Relaxed structures from a DFT study of these cases:
- a single Rh adatom on TiN(111), with a full layer of NH in the places of the next N
- a 2-atom Rh cluster on TiN(111), with a full layer of NH in the places of the next N
- a 3-atom Rh cluster on TiN(111), with a full layer of NH in the places of the next N
- a 4-atom Rh cluster on TiN(111), with a full layer of NH in the places of the next N
- a 5-atom Rh cluster on TiN(111), with a full layer of NH in the places of the next N
- a 6-atom Rh cluster on TiN(111), with a full layer of NH in the places of the next N

They can include metastable forms and reference structures, such as a clean host or a free molecule. Learned potentials proposed many of the starting structures, and made any amorphous part.

A slab (H12N48O12Rh5Ti48, net moment 6.3 μB), relaxed in RPBE with the first 48 atoms held:
125
Lattice="10.3475 0 0 -5.1737 8.9612 0 0 0 28.9" pbc="T T F"
O 1.725 0 2
O 6.898 0 2
O -0.862 1.494 2
O 4.311 1.494 2
O 1.725 2.987 2
O 6.898 2.987 2
O -0.862 4.481 2
O 4.311 4.481 2
O -3.449 5.974 2
O 1.725 5.974 2
O -0.862 7.468 2
O 4.311 7.468 2
Ti 3.449 0 2.95
Ti 8.623 0 2.95
Ti 0.862 1.494 2.95
Ti 6.036 1.494 2.95
Ti -1.725 2.987 2.95
Ti 3.449 2.987 2.95
Ti 0.862 4.481 2.95
Ti 6.036 4.481 2.95
Ti -1.725 5.974 2.95
Ti 3.449 5.974 2.95
Ti -4.312 7.468 2.95
Ti 0.862 7.468 2.95
N 0 0 4.17
N 5.174 0 4.17
N 2.587 1.494 4.17
N 7.761 1.494 4.17
N 0 2.987 4.17
N 5.174 2.987 4.17
N -2.587 4.481 4.17
N 2.587 4.481 4.17
N 0 5.974 4.17
N 5.174 5.974 4.17
N -2.587 7.468 4.17
N 2.587 7.468 4.17
Ti 1.725 0 5.389
Ti 6.898 0 5.389
Ti -0.862 1.494 5.389
Ti 4.311 1.494 5.389
Ti 1.725 2.987 5.389
Ti 6.898 2.987 5.389
Ti -0.862 4.481 5.389
Ti 4.311 4.481 5.389
Ti -3.449 5.974 5.389
Ti 1.725 5.974 5.389
Ti -0.862 7.468 5.389
Ti 4.311 7.468 5.389
N 8.623 0 6.639
N 0.863 1.492 6.636
N 6.035 1.493 6.64
N -1.726 2.987 6.635
N 3.45 2.987 6.639
N 0.863 4.482 6.636
N 6.035 4.482 6.639
N -1.725 5.975 6.639
N 3.45 5.976 6.641
N -4.311 7.467 6.641
N 0.863 7.469 6.642
N -1.723 8.96 6.641
Ti 0.003 0.001 7.876
Ti 5.177 0.002 7.883
Ti 2.587 1.491 7.876
Ti 7.76 1.494 7.874
Ti -0.001 2.987 7.864
Ti 5.172 2.988 7.878
Ti 2.584 4.482 7.873
Ti 7.758 4.481 7.872
Ti 0.002 5.973 7.875
Ti 5.175 5.974 7.882
Ti -2.583 7.466 7.885
Ti 2.591 7.473 7.885
N 1.726 -0.001 9.122
N 6.898 0 9.127
N -0.862 1.492 9.111
N 4.312 1.494 9.124
N 1.725 2.988 9.109
N 6.897 2.988 9.116
N -0.861 4.482 9.109
N 4.313 4.481 9.121
N -3.449 5.974 9.124
N 1.725 5.976 9.12
N -0.863 7.47 9.126
N 4.31 7.467 9.126
Ti 3.438 0.015 10.398
Ti 8.615 -0.001 10.39
Ti 0.861 1.503 10.36
Ti 6.049 1.493 10.384
Ti -1.712 2.99 10.351
Ti 3.457 2.989 10.378
Ti 0.864 4.471 10.366
Ti 6.056 4.482 10.389
Ti -1.73 5.974 10.386
Ti 3.443 5.959 10.389
Ti 0.848 7.457 10.39
Ti 6.024 7.476 10.384
N 0.003 2.988 11.448
N 5.172 0.001 11.47
N 10.342 0.005 11.466
N 2.584 1.5 11.465
N 7.766 1.495 11.466
N 5.182 2.988 11.468
N -2.58 4.481 11.464
N 2.587 4.476 11.462
N -0.005 5.97 11.465
N 5.173 5.974 11.469
N -2.591 7.471 11.469
N 2.582 7.463 11.469
H 5.175 0.017 12.49
H 0.019 0.093 12.485
H 2.503 1.598 12.492
H 7.828 1.59 12.485
H -0.009 2.993 12.481
H 5.165 2.992 12.489
H -2.493 4.414 12.494
H 2.511 4.413 12.495
H 0 5.846 12.487
H 5.178 5.952 12.489
H -2.583 7.44 12.49
H 2.578 7.456 12.49
Rh -0.09 4.636 15.038
Rh 1.998 1.974 15.104
Rh -0.357 2.196 15.067
Rh 8.033 3.645 15.096
Rh 2.258 4.336 15.069

A slab (H12N48O12Rh5Ti48, net moment 5.6 μB), relaxed in PBEsol with the first 48 atoms held:
125
Lattice="10.3475 0 0 -5.1737 8.9612 0 0 0 28.9" pbc="T T F"
O 1.725 0 2
O 6.898 0 2
O -0.862 1.494 2
O 4.311 1.494 2
O 1.725 2.987 2
O 6.898 2.987 2
O -0.862 4.481 2
O 4.311 4.481 2
O -3.449 5.974 2
O 1.725 5.974 2
O -0.862 7.468 2
O 4.311 7.468 2
Ti 3.449 0 2.95
Ti 8.623 0 2.95
Ti 0.862 1.494 2.95
Ti 6.036 1.494 2.95
Ti -1.725 2.987 2.95
Ti 3.449 2.987 2.95
Ti 0.862 4.481 2.95
Ti 6.036 4.481 2.95
Ti -1.725 5.974 2.95
Ti 3.449 5.974 2.95
Ti -4.312 7.468 2.95
Ti 0.862 7.468 2.95
N 0 0 4.17
N 5.174 0 4.17
N 2.587 1.494 4.17
N 7.761 1.494 4.17
N 0 2.987 4.17
N 5.174 2.987 4.17
N -2.587 4.481 4.17
N 2.587 4.481 4.17
N 0 5.974 4.17
N 5.174 5.974 4.17
N -2.587 7.468 4.17
N 2.587 7.468 4.17
Ti 1.725 0 5.389
Ti 6.898 0 5.389
Ti -0.862 1.494 5.389
Ti 4.311 1.494 5.389
Ti 1.725 2.987 5.389
Ti 6.898 2.987 5.389
Ti -0.862 4.481 5.389
Ti 4.311 4.481 5.389
Ti -3.449 5.974 5.389
Ti 1.725 5.974 5.389
Ti -0.862 7.468 5.389
Ti 4.311 7.468 5.389
N 0.864 1.491 6.586
N 6.033 1.493 6.593
N 3.449 2.987 6.591
N 8.62 2.987 6.585
N 0.864 4.484 6.587
N 6.032 4.482 6.593
N -1.724 5.976 6.592
N 3.45 5.978 6.596
N -4.309 7.466 6.594
N 0.865 7.47 6.596
N -1.722 8.958 6.595
N 3.449 8.96 6.591
Ti 5.177 0 7.806
Ti 2.589 1.489 7.789
Ti 7.756 1.492 7.787
Ti -0.001 2.987 7.769
Ti 5.17 2.988 7.798
Ti 2.587 4.485 7.786
Ti 7.754 4.482 7.784
Ti 0.002 5.977 7.79
Ti 5.176 5.976 7.804
Ti -2.582 7.464 7.808
Ti 2.592 7.475 7.81
Ti -5.172 8.958 7.79
N 4.315 1.495 9.017
N 9.484 1.488 8.986
N 1.729 2.989 8.986
N 6.895 2.987 9.002
N -0.861 4.487 8.984
N 4.315 4.48 9.015
N -3.45 5.977 9.02
N 1.725 5.977 9.011
N -0.866 7.469 9.024
N 4.308 7.467 9.024
N -3.448 8.958 9.011
N 1.723 8.958 9.025
Ti 0.866 1.506 10.203
Ti -1.709 2.991 10.191
Ti 0.868 4.468 10.216
Ti 3.432 0.026 10.269
Ti 8.614 0.004 10.265
Ti 6.062 1.493 10.257
Ti 3.457 2.987 10.253
Ti 6.068 4.481 10.258
Ti 3.438 5.948 10.262
Ti -1.732 5.97 10.261
Ti 0.842 7.448 10.268
Ti 6.018 7.483 10.259
N 0.001 2.986 11.238
N -0.007 0.019 11.304
N 5.171 0.002 11.306
N 2.576 1.507 11.293
N 7.777 1.507 11.301
N 5.189 2.988 11.308
N -2.571 4.468 11.293
N 2.581 4.47 11.291
N -0.007 5.956 11.304
N 5.173 5.972 11.305
N -2.596 7.476 11.306
N 2.58 7.459 11.307
H 5.174 0.024 12.33
H 0.036 0.252 12.318
H 7.912 1.729 12.326
H -0.037 2.968 12.304
H 5.168 2.992 12.335
H -2.422 4.274 12.344
H -0.001 5.669 12.319
H 5.179 5.948 12.329
H -2.586 7.444 12.33
H 2.581 7.463 12.331
H 2.397 1.652 12.351
H 2.417 4.356 12.359
Rh -0.395 1.97 14.206
Rh 7.947 3.283 14.237
Rh -0.262 4.387 14.229
Rh 1.924 1.872 14.368
Rh 2.052 4.211 14.377

A slab (H12N48O12Rh5Ti48, net moment 4.3 μB), relaxed in RPBE with the first 48 atoms held:
125
Lattice="10.3475 0 0 -5.1737 8.9612 0 0 0 28.9" pbc="T T F"
O 1.725 0 2
O 6.898 0 2
O -0.862 1.494 2
O 4.311 1.494 2
O 1.725 2.987 2
O 6.898 2.987 2
O -0.862 4.481 2
O 4.311 4.481 2
O -3.449 5.974 2
O 1.725 5.974 2
O -0.862 7.468 2
O 4.311 7.468 2
Ti 3.449 0 2.95
Ti 8.623 0 2.95
Ti 0.862 1.494 2.95
Ti 6.036 1.494 2.95
Ti -1.725 2.987 2.95
Ti 3.449 2.987 2.95
Ti 0.862 4.481 2.95
Ti 6.036 4.481 2.95
Ti -1.725 5.974 2.95
Ti 3.449 5.974 2.95
Ti -4.312 7.468 2.95
Ti 0.862 7.468 2.95
N 0 0 4.17
N 5.174 0 4.17
N 2.587 1.494 4.17
N 7.761 1.494 4.17
N 0 2.987 4.17
N 5.174 2.987 4.17
N -2.587 4.481 4.17
N 2.587 4.481 4.17
N 0 5.974 4.17
N 5.174 5.974 4.17
N -2.587 7.468 4.17
N 2.587 7.468 4.17
Ti 1.725 0 5.389
Ti 6.898 0 5.389
Ti -0.862 1.494 5.389
Ti 4.311 1.494 5.389
Ti 1.725 2.987 5.389
Ti 6.898 2.987 5.389
Ti -0.862 4.481 5.389
Ti 4.311 4.481 5.389
Ti -3.449 5.974 5.389
Ti 1.725 5.974 5.389
Ti -0.862 7.468 5.389
Ti 4.311 7.468 5.389
N 3.451 0.006 6.649
N 8.621 -0.001 6.635
N 0.866 1.492 6.643
N 6.031 1.495 6.649
N -1.723 2.984 6.635
N 3.449 2.989 6.65
N 0.865 4.482 6.64
N 6.036 4.476 6.641
N -1.721 5.976 6.635
N 3.446 5.972 6.638
N -4.308 7.466 6.631
N 0.859 7.473 6.64
Ti 5.175 0.005 7.903
Ti 2.601 1.502 7.916
Ti 7.775 1.494 7.878
Ti 0.001 2.994 7.87
Ti 5.165 2.981 7.913
Ti -2.573 4.477 7.861
Ti 2.581 4.494 7.894
Ti 0.002 5.98 7.883
Ti 5.171 5.978 7.858
Ti -2.593 7.457 7.876
Ti 2.583 7.467 7.872
Ti 5.172 8.945 7.868
N 6.893 0.011 9.125
N -0.859 1.492 9.108
N 1.744 2.999 9.138
N 6.901 2.974 9.114
N -0.858 4.479 9.115
N 4.298 4.468 9.129
N 1.72 5.98 9.126
N 6.898 5.969 9.108
N -0.865 7.475 9.122
N 4.311 7.462 9.111
N -3.441 8.953 9.111
N 4.302 1.518 9.194
Ti 0.812 1.494 10.296
Ti 6.062 4.529 10.296
Ti 3.488 5.99 10.322
Ti 0.887 7.434 10.342
Ti 6.041 1.492 10.43
Ti 8.607 2.991 10.373
Ti 0.845 4.455 10.364
Ti -1.702 5.979 10.361
Ti -4.305 7.486 10.378
Ti -1.73 8.936 10.396
Ti 3.434 8.955 10.355
Ti 3.432 3.02 10.508
N 10.341 0.001 11.454
N 2.524 1.437 11.507
N 7.77 1.488 11.481
N -0.02 2.964 11.453
N 5.26 3.033 11.523
N -2.582 4.489 11.453
N 0.005 5.972 11.474
N 5.191 5.98 11.451
N -2.589 7.458 11.478
N 2.59 7.454 11.477
N 0 8.937 11.571
N 2.548 4.485 11.662
H 2.424 5.342 12.226
H 5.586 3.552 12.348
H 1.945 1.34 12.355
H 0.257 8.42 12.414
H 10.302 0.015 12.475
H 7.763 1.503 12.504
H 0.015 2.962 12.474
H -2.579 4.519 12.473
H -0.022 5.927 12.494
H 5.168 5.958 12.472
H -2.579 7.457 12.5
H 2.657 7.543 12.493
Rh 4.259 1.644 12.76
Rh 2.924 3.535 13.607
Rh 5.575 1.623 14.89
Rh 3.041 1.332 15
Rh 4.283 3.546 15.584

A slab (H12N48O12Rh5Ti48, net moment 3.5 μB), relaxed in PBEsol with the first 48 atoms held:
125
Lattice="10.3475 0 0 -5.1737 8.9612 0 0 0 28.9" pbc="T T F"
O 1.725 0 2
O 6.898 0 2
O -0.862 1.494 2
O 4.311 1.494 2
O 1.725 2.987 2
O 6.898 2.987 2
O -0.862 4.481 2
O 4.311 4.481 2
O -3.449 5.974 2
O 1.725 5.974 2
O -0.862 7.468 2
O 4.311 7.468 2
Ti 3.449 0 2.95
Ti 8.623 0 2.95
Ti 0.862 1.494 2.95
Ti 6.036 1.494 2.95
Ti -1.725 2.987 2.95
Ti 3.449 2.987 2.95
Ti 0.862 4.481 2.95
Ti 6.036 4.481 2.95
Ti -1.725 5.974 2.95
Ti 3.449 5.974 2.95
Ti -4.312 7.468 2.95
Ti 0.862 7.468 2.95
N 0 0 4.17
N 5.174 0 4.17
N 2.587 1.494 4.17
N 7.761 1.494 4.17
N 0 2.987 4.17
N 5.174 2.987 4.17
N -2.587 4.481 4.17
N 2.587 4.481 4.17
N 0 5.974 4.17
N 5.174 5.974 4.17
N -2.587 7.468 4.17
N 2.587 7.468 4.17
Ti 1.725 0 5.389
Ti 6.898 0 5.389
Ti -0.862 1.494 5.389
Ti 4.311 1.494 5.389
Ti 1.725 2.987 5.389
Ti 6.898 2.987 5.389
Ti -0.862 4.481 5.389
Ti 4.311 4.481 5.389
Ti -3.449 5.974 5.389
Ti 1.725 5.974 5.389
Ti -0.862 7.468 5.389
Ti 4.311 7.468 5.389
N 3.45 0.005 6.602
N 8.622 -0.001 6.589
N 0.866 1.493 6.597
N 6.032 1.496 6.603
N -1.723 2.985 6.589
N 3.448 2.988 6.603
N 0.865 4.48 6.592
N 6.036 4.477 6.595
N -1.721 5.976 6.588
N 3.448 5.972 6.59
N -4.308 7.468 6.586
N 0.86 7.471 6.593
Ti 5.176 0.002 7.814
Ti 2.599 1.502 7.833
Ti 7.775 1.493 7.798
Ti 0.001 2.993 7.795
Ti 5.165 2.981 7.826
Ti -2.572 4.477 7.786
Ti 2.582 4.492 7.811
Ti -0.001 5.977 7.8
Ti 5.172 5.979 7.781
Ti -2.592 7.457 7.798
Ti 2.587 7.468 7.792
Ti 5.173 8.946 7.795
N 6.897 0.01 9.012
N -0.861 1.491 9.006
N 1.75 3 9.033
N 6.904 2.972 9.002
N -0.862 4.479 9.008
N 4.296 4.467 9.02
N 1.718 5.984 9.014
N 6.898 5.97 9.005
N -0.871 7.477 9.014
N 4.313 7.464 9.005
N -3.439 8.95 9.007
N 4.3 1.519 9.073
Ti 0.814 1.491 10.165
Ti 8.611 2.987 10.239
Ti 0.833 4.46 10.211
Ti 6.062 4.525 10.162
Ti -1.707 5.977 10.225
Ti 3.486 5.995 10.18
Ti 0.882 7.439 10.199
Ti -4.307 7.48 10.243
Ti 3.437 8.958 10.222
Ti 6.046 1.489 10.274
Ti -1.734 8.94 10.26
Ti 3.431 3.03 10.378
N 10.343 0 11.294
N 7.766 1.486 11.319
N -0.013 2.965 11.292
N 5.281 3.038 11.342
N -2.584 4.486 11.291
N 0.003 5.973 11.305
N 5.188 5.974 11.289
N -2.587 7.46 11.316
N 2.587 7.453 11.311
N 2.504 1.431 11.353
N 0.017 8.908 11.399
N 2.524 4.545 11.464
H 2.346 5.419 12.005
H 1.946 1.34 12.229
H 5.605 3.534 12.198
H 0.297 8.349 12.218
H 10.308 0.02 12.318
H 7.692 1.515 12.348
H 0.052 2.969 12.316
H -2.599 4.503 12.316
H -0.019 5.912 12.327
H 5.133 5.901 12.313
H -2.572 7.472 12.341
H 2.664 7.553 12.329
Rh 4.31 1.582 12.419
Rh 2.965 3.481 13.159
Rh 5.708 1.712 14.436
Rh 3.219 1.486 14.685
Rh 4.468 3.66 14.99

A slab (H12N48O12Rh6Ti48, net moment 6.4 μB), relaxed in r2SCAN+rVV10 with the first 48 atoms held:
126
Lattice="10.3475 0 0 -5.1737 8.9612 0 0 0 28.9" pbc="T T F"
O 1.725 0 2
O 6.898 0 2
O -0.862 1.494 2
O 4.311 1.494 2
O 1.725 2.987 2
O 6.898 2.987 2
O -0.862 4.481 2
O 4.311 4.481 2
O -3.449 5.974 2
O 1.725 5.974 2
O -0.862 7.468 2
O 4.311 7.468 2
Ti 3.449 0 2.95
Ti 8.623 0 2.95
Ti 0.862 1.494 2.95
Ti 6.036 1.494 2.95
Ti -1.725 2.987 2.95
Ti 3.449 2.987 2.95
Ti 0.862 4.481 2.95
Ti 6.036 4.481 2.95
Ti -1.725 5.974 2.95
Ti 3.449 5.974 2.95
Ti -4.312 7.468 2.95
Ti 0.862 7.468 2.95
N 0 0 4.17
N 5.174 0 4.17
N 2.587 1.494 4.17
N 7.761 1.494 4.17
N 0 2.987 4.17
N 5.174 2.987 4.17
N -2.587 4.481 4.17
N 2.587 4.481 4.17
N 0 5.974 4.17
N 5.174 5.974 4.17
N -2.587 7.468 4.17
N 2.587 7.468 4.17
Ti 1.725 0 5.389
Ti 6.898 0 5.389
Ti -0.862 1.494 5.389
Ti 4.311 1.494 5.389
Ti 1.725 2.987 5.389
Ti 6.898 2.987 5.389
Ti -0.862 4.481 5.389
Ti 4.311 4.481 5.389
Ti -3.449 5.974 5.389
Ti 1.725 5.974 5.389
Ti -0.862 7.468 5.389
Ti 4.311 7.468 5.389
N 3.451 0.003 6.607
N 8.622 0 6.613
N 0.862 1.495 6.611
N 6.038 1.497 6.611
N -1.723 2.986 6.612
N 3.451 2.991 6.611
N 0.863 4.479 6.613
N 6.037 4.482 6.61
N -1.723 5.975 6.607
N 3.447 5.975 6.612
N -4.312 7.47 6.607
N 0.864 7.468 6.611
Ti 5.18 0.007 7.822
Ti 10.345 0.001 7.826
Ti 2.59 1.503 7.822
Ti 7.762 1.493 7.834
Ti 0.001 2.983 7.84
Ti 5.177 2.993 7.83
Ti -2.58 4.483 7.822
Ti 2.586 4.481 7.834
Ti 0.002 5.973 7.826
Ti 5.172 5.981 7.821
Ti -2.584 7.472 7.815
Ti 2.583 7.466 7.841
N 1.723 0 9.033
N 4.314 1.498 9.042
N 6.897 2.985 9.048
N -0.86 4.482 9.05
N 4.31 4.478 9.048
N -3.448 5.977 9.031
N -0.862 7.466 9.033
N 4.312 7.471 9.05
N 6.902 0.003 9.055
N -0.861 1.498 9.057
N 1.725 2.991 9.055
N 1.728 5.977 9.057
Ti 8.64 0.013 10.305
Ti 0.873 1.504 10.305
Ti 6.027 1.479 10.311
Ti -1.731 3.012 10.313
Ti 3.441 2.972 10.311
Ti 0.865 4.502 10.305
Ti 6.038 4.484 10.293
Ti -1.731 5.977 10.287
Ti 3.474 5.981 10.313
Ti -4.305 7.464 10.286
Ti 0.866 7.482 10.305
Ti -1.726 8.959 10.274
N 2.586 1.484 11.332
N -2.592 4.492 11.329
N 5.186 5.975 11.329
N -2.586 7.47 11.331
N -0.008 8.955 11.332
N 0.013 0.002 11.354
N 7.761 1.499 11.358
N 0 2.996 11.357
N 5.172 2.984 11.355
N 2.591 4.484 11.358
N -0.005 5.986 11.354
N 2.595 7.472 11.357
H 2.634 1.293 12.39
H 7.738 1.503 12.375
H 0.001 2.987 12.374
H 5.184 3.005 12.374
H 2.606 4.466 12.375
H -2.656 4.644 12.396
H -0.134 6.045 12.368
H 5.35 5.997 12.395
H -2.585 7.471 12.364
H 2.586 7.468 12.374
H -5.046 8.88 12.368
H -0.197 8.9 12.39
Rh 2.693 1.027 14.376
Rh 7.553 4.762 14.376
Rh 5.521 5.938 14.375
Rh -0.452 8.813 14.376
Rh -1.651 6.802 14.777
Rh -3.628 7.946 14.777

A slab (H12N48O12Rh6Ti48, net moment 5.6 μB), relaxed in r2SCAN+rVV10 with the first 48 atoms held:
126
Lattice="10.3475 0 0 -5.1737 8.9612 0 0 0 28.9" pbc="T T F"
O 1.725 0 2
O 6.898 0 2
O -0.862 1.494 2
O 4.311 1.494 2
O 1.725 2.987 2
O 6.898 2.987 2
O -0.862 4.481 2
O 4.311 4.481 2
O -3.449 5.974 2
O 1.725 5.974 2
O -0.862 7.468 2
O 4.311 7.468 2
Ti 3.449 0 2.95
Ti 8.623 0 2.95
Ti 0.862 1.494 2.95
Ti 6.036 1.494 2.95
Ti -1.725 2.987 2.95
Ti 3.449 2.987 2.95
Ti 0.862 4.481 2.95
Ti 6.036 4.481 2.95
Ti -1.725 5.974 2.95
Ti 3.449 5.974 2.95
Ti -4.312 7.468 2.95
Ti 0.862 7.468 2.95
N 0 0 4.17
N 5.174 0 4.17
N 2.587 1.494 4.17
N 7.761 1.494 4.17
N 0 2.987 4.17
N 5.174 2.987 4.17
N -2.587 4.481 4.17
N 2.587 4.481 4.17
N 0 5.974 4.17
N 5.174 5.974 4.17
N -2.587 7.468 4.17
N 2.587 7.468 4.17
Ti 1.725 0 5.389
Ti 6.898 0 5.389
Ti -0.862 1.494 5.389
Ti 4.311 1.494 5.389
Ti 1.725 2.987 5.389
Ti 6.898 2.987 5.389
Ti -0.862 4.481 5.389
Ti 4.311 4.481 5.389
Ti -3.449 5.974 5.389
Ti 1.725 5.974 5.389
Ti -0.862 7.468 5.389
Ti 4.311 7.468 5.389
N 3.45 0.006 6.611
N 8.625 0 6.609
N 0.864 1.495 6.613
N 6.037 1.495 6.614
N -1.725 2.988 6.613
N 3.448 2.988 6.616
N 0.864 4.481 6.613
N 6.036 4.481 6.614
N -1.723 5.977 6.609
N 3.451 5.971 6.612
N -4.311 7.47 6.61
N 0.862 7.468 6.611
Ti 0 0.002 7.839
Ti 2.588 1.497 7.843
Ti 7.767 1.49 7.831
Ti 0.001 2.989 7.837
Ti 5.175 2.991 7.839
Ti -2.58 4.488 7.831
Ti 2.587 4.483 7.842
Ti 0.001 5.976 7.839
Ti 5.176 5.983 7.827
Ti -2.585 7.472 7.83
Ti 2.589 7.468 7.83
Ti 0.001 8.959 7.827
N 1.724 0.002 9.048
N 6.898 0.005 9.048
N 9.484 1.494 9.048
N 6.893 2.989 9.047
N -0.864 4.484 9.048
N 1.724 5.976 9.048
N 6.897 5.972 9.049
N -0.864 7.475 9.048
N 4.309 7.464 9.048
N 4.315 1.502 9.05
N 1.743 2.989 9.068
N 4.315 4.475 9.05
Ti 3.443 0.002 10.262
Ti 0.847 1.493 10.282
Ti 6.041 1.478 10.309
Ti -1.72 2.991 10.26
Ti 3.442 2.99 10.347
Ti 0.846 4.489 10.281
Ti 6.041 4.504 10.311
Ti -1.714 5.989 10.283
Ti 3.443 5.98 10.261
Ti -4.298 7.479 10.269
Ti 0.875 7.464 10.269
Ti 3.46 8.954 10.283
N -0.027 2.989 11.347
N 5.238 2.988 11.325
N 2.542 1.466 11.403
N 7.784 1.484 11.391
N -2.563 4.493 11.392
N 2.541 4.511 11.402
N -0.002 5.985 11.36
N 5.176 5.983 11.409
N -2.579 7.481 11.353
N 2.595 7.457 11.353
N 0.002 8.955 11.409
N 5.171 8.954 11.36
H 4.455 2.989 12.186
H 2.585 1.039 12.351
H 8.107 1.54 12.372
H 0.04 2.984 12.363
H -2.241 4.421 12.372
H 2.581 4.933 12.352
H 0.019 5.969 12.376
H 4.94 6.306 12.358
H -2.628 7.397 12.366
H 2.544 7.532 12.367
H -0.225 8.632 12.36
H -5.154 8.958 12.376
Rh 6.008 1.558 12.923
Rh 6.009 4.428 12.923
Rh 2.966 2.99 13.034
Rh 4.309 1.736 14.698
Rh 4.307 4.249 14.694
Rh 6.52 2.993 14.888

A slab (H12N48O12Rh6Ti48, net moment 7.3 μB), relaxed in r2SCAN+rVV10 with the first 48 atoms held:
126
Lattice="10.3475 0 0 -5.1737 8.9612 0 0 0 28.9" pbc="T T F"
O 1.725 0 2
O 6.898 0 2
O -0.862 1.494 2
O 4.311 1.494 2
O 1.725 2.987 2
O 6.898 2.987 2
O -0.862 4.481 2
O 4.311 4.481 2
O -3.449 5.974 2
O 1.725 5.974 2
O -0.862 7.468 2
O 4.311 7.468 2
Ti 3.449 0 2.95
Ti 8.623 0 2.95
Ti 0.862 1.494 2.95
Ti 6.036 1.494 2.95
Ti -1.725 2.987 2.95
Ti 3.449 2.987 2.95
Ti 0.862 4.481 2.95
Ti 6.036 4.481 2.95
Ti -1.725 5.974 2.95
Ti 3.449 5.974 2.95
Ti -4.312 7.468 2.95
Ti 0.862 7.468 2.95
N 0 0 4.17
N 5.174 0 4.17
N 2.587 1.494 4.17
N 7.761 1.494 4.17
N 0 2.987 4.17
N 5.174 2.987 4.17
N -2.587 4.481 4.17
N 2.587 4.481 4.17
N 0 5.974 4.17
N 5.174 5.974 4.17
N -2.587 7.468 4.17
N 2.587 7.468 4.17
Ti 1.725 0 5.389
Ti 6.898 0 5.389
Ti -0.862 1.494 5.389
Ti 4.311 1.494 5.389
Ti 1.725 2.987 5.389
Ti 6.898 2.987 5.389
Ti -0.862 4.481 5.389
Ti 4.311 4.481 5.389
Ti -3.449 5.974 5.389
Ti 1.725 5.974 5.389
Ti -0.862 7.468 5.389
Ti 4.311 7.468 5.389
N 3.451 0.001 6.605
N 8.621 0 6.6
N 0.864 1.495 6.6
N 6.034 1.494 6.607
N -1.725 2.988 6.605
N 3.449 2.99 6.607
N 0.863 4.482 6.607
N 6.037 4.479 6.606
N -1.723 5.972 6.606
N 3.448 5.973 6.605
N -4.31 7.465 6.601
N 0.86 7.469 6.607
Ti 0 0 7.797
Ti 5.169 0.003 7.827
Ti 2.586 1.496 7.811
Ti 7.758 1.488 7.81
Ti 0.006 2.986 7.81
Ti 5.172 2.988 7.823
Ti -2.586 4.479 7.82
Ti 2.587 4.486 7.827
Ti -0.001 5.976 7.823
Ti 5.174 5.969 7.809
Ti -2.583 7.464 7.809
Ti 2.584 7.469 7.811
N 1.724 0.004 9.026
N -0.861 1.492 9.025
N 1.727 2.987 9.045
N 6.896 2.991 9.045
N -0.864 4.485 9.045
N -3.447 5.971 9.039
N 4.308 7.47 9.026
N 1.724 8.96 9.045
N 4.314 1.493 9.051
N 4.312 4.479 9.051
N 1.724 5.971 9.052
N -0.861 7.466 9.051
Ti 8.63 0.006 10.271
Ti 0.855 1.492 10.271
Ti 6.06 1.495 10.306
Ti -1.728 2.994 10.278
Ti 3.447 2.971 10.294
Ti 0.85 4.461 10.305
Ti 6.024 4.503 10.307
Ti -1.736 5.997 10.308
Ti 3.451 5.967 10.294
Ti -4.316 7.477 10.251
Ti 0.879 7.463 10.294
Ti -1.718 8.958 10.292
N 5.181 -0.001 11.349
N 2.582 1.483 11.347
N 7.773 1.493 11.32
N -0.006 2.976 11.321
N -2.589 4.486 11.349
N 2.584 4.474 11.349
N 5.17 5.988 11.325
N -2.596 7.479 11.324
N 2.6 7.467 11.347
N -5.172 8.959 11.327
N 5.176 2.986 11.351
N 0 5.972 11.351
H 2.462 1.428 12.361
H 7.966 1.45 12.37
H -0.068 2.787 12.37
H 5.183 2.993 12.367
H -2.572 4.455 12.367
H 2.589 4.477 12.366
H -0.01 5.969 12.368
H 5.206 6.223 12.362
H 2.706 7.544 12.361
H -2.817 7.568 12.361
H -5.162 8.944 12.355
H 0.001 8.957 12.366
Rh 8.101 1.537 14.375
Rh -0.234 2.708 14.374
Rh 5.236 6.552 14.371
Rh -3.103 7.719 14.37
Rh 0.903 0.725 15.053
Rh 4.1 8.537 15.056
